Relaxed surfaces of ScZr2N2 (Immm)

Miller indices refer to the conventional cell with roughly a = 3.3 Å, b = 4.6 Å, c = 9.8 Å. A slab's termination, or an adsorbate's site, needn't be the most stable one. Unless it was free, the lattice is the bulk crystal's, which may come from another functional.

A (010) slab (12 N, 6 Sc and 12 Zr atoms), relaxed in r2SCAN:
30
Lattice="3.2763 0 0 0 9.7814 0 0 0 26.326" pbc="T T F"
N 1.638 1.644 7.47
N 1.638 8.137 7.47
Sc 0 0 7.619
Zr 0 3.09 7.588
Zr 0 6.692 7.588
N 0 3.285 9.74
N 0 6.496 9.74
Zr 1.638 1.737 9.803
Sc 1.638 4.891 9.788
Zr 1.638 8.044 9.803
Zr 0 3.129 12.01
Zr 0 6.653 12.01
Sc 0 0 12.051
N 1.638 1.588 12.063
N 1.638 8.193 12.063
Zr 1.638 1.762 14.316
N 0 3.302 14.263
Sc 1.638 4.891 14.276
N 0 6.479 14.263
Zr 1.638 8.019 14.316
Sc 0 0 16.538
Zr 0 3.153 16.523
Zr 0 6.628 16.523
N 1.638 1.606 16.586
N 1.638 8.176 16.586
Zr 1.638 1.801 18.738
Sc 1.638 4.891 18.707
Zr 1.638 7.98 18.738
N 0 3.246 18.856
N 0 6.535 18.856

A (105) slab (28 N, 14 Sc and 28 Zr atoms), relaxed in r2SCAN:
70
Lattice="4.5304 0 0 0 19.0797 0 0 0 26.7575" pbc="T T F"
Sc 0 0.171 7.641
N 0 2.274 7.971
N 2.265 12.036 7.995
Zr 0 12.104 8.152
Zr 2.265 2.329 8.272
Zr 0 4.343 8.608
N 2.265 4.487 8.608
N 0 14.118 8.638
Zr 2.265 14.069 8.628
Sc 2.265 6.606 9.288
Sc 0 16.208 9.332
N 0 18.443 9.623
N 2.265 8.875 9.652
Zr 2.265 18.584 9.829
Zr 0 8.912 9.859
Zr 2.265 11.047 9.935
N 0 11.13 10.105
Zr 0 1.638 10.235
N 2.265 1.686 10.376
Sc 2.265 3.878 10.9
Sc 0 13.466 10.895
N 2.265 6.088 11.38
N 0 15.671 11.431
Zr 0 6.214 11.505
Zr 2.265 15.788 11.578
Zr 2.265 8.312 11.884
Zr 0 17.901 11.873
N 0 8.443 11.977
N 2.265 17.962 12.022
Sc 0 10.629 12.492
Sc 2.265 1.092 12.556
N 0 12.841 13.012
N 2.265 3.352 13.085
Zr 0 3.383 13.237
Zr 2.265 12.933 13.194
Zr 2.265 5.546 13.52
Zr 0 15.075 13.563
N 0 5.577 13.673
N 2.265 15.167 13.745
Sc 0 7.837 14.202
Sc 2.265 17.379 14.266
N 0 10.046 14.735
N 2.265 0.485 14.78
Zr 0 0.616 14.874
Zr 2.265 10.107 14.885
Zr 0 12.22 15.179
Zr 2.265 2.714 15.252
N 2.265 12.337 15.326
N 0 2.841 15.378
Sc 0 5.05 15.857
Sc 2.265 14.542 15.863
N 0 7.242 16.382
Zr 2.265 7.29 16.522
N 2.265 16.878 16.653
Zr 0 16.961 16.822
Zr 2.265 0.016 16.899
Zr 0 9.424 16.929
N 0 0.053 17.105
N 2.265 9.565 17.134
Sc 2.265 11.8 17.425
Sc 0 2.322 17.47
N 0 4.441 18.149
Zr 2.265 4.586 18.15
Zr 0 13.938 18.13
N 2.265 13.89 18.119
Zr 0 6.599 18.485
Zr 2.265 15.904 18.606
N 2.265 6.654 18.787
N 0 15.972 18.762
Sc 2.265 8.757 19.116

A (001) slab (12 N, 6 Sc and 12 Zr atoms), relaxed in r2SCAN:
30
Lattice="4.5304 0 0 0 6.5527 0 0 0 29.672" pbc="T T F"
Sc 0 6.541 7.719
N 0 1.593 9.076
N 0 4.934 9.07
Zr 2.265 1.516 9.296
Zr 2.265 5.013 9.294
Zr 0 3.265 10.463
N 2.265 3.264 10.668
Zr 0 6.538 10.742
N 2.265 6.543 10.857
Sc 2.265 1.638 12.402
Sc 2.265 4.9 12.388
N 2.265 0 14.007
N 2.265 3.275 13.953
Zr 0 3.267 14.131
Zr 0 0.01 14.173
Zr 2.265 1.648 15.541
Zr 2.265 4.904 15.499
N 0 1.639 15.719
N 0 4.914 15.665
Sc 0 0.015 17.285
Sc 0 3.276 17.27
N 0 4.924 18.815
Zr 2.265 4.929 18.93
N 0 1.65 19.004
Zr 2.265 1.649 19.209
Zr 0 3.398 20.376
Zr 0 6.455 20.378
N 2.265 3.321 20.596
N 2.265 6.533 20.602
Sc 2.265 4.926 21.953
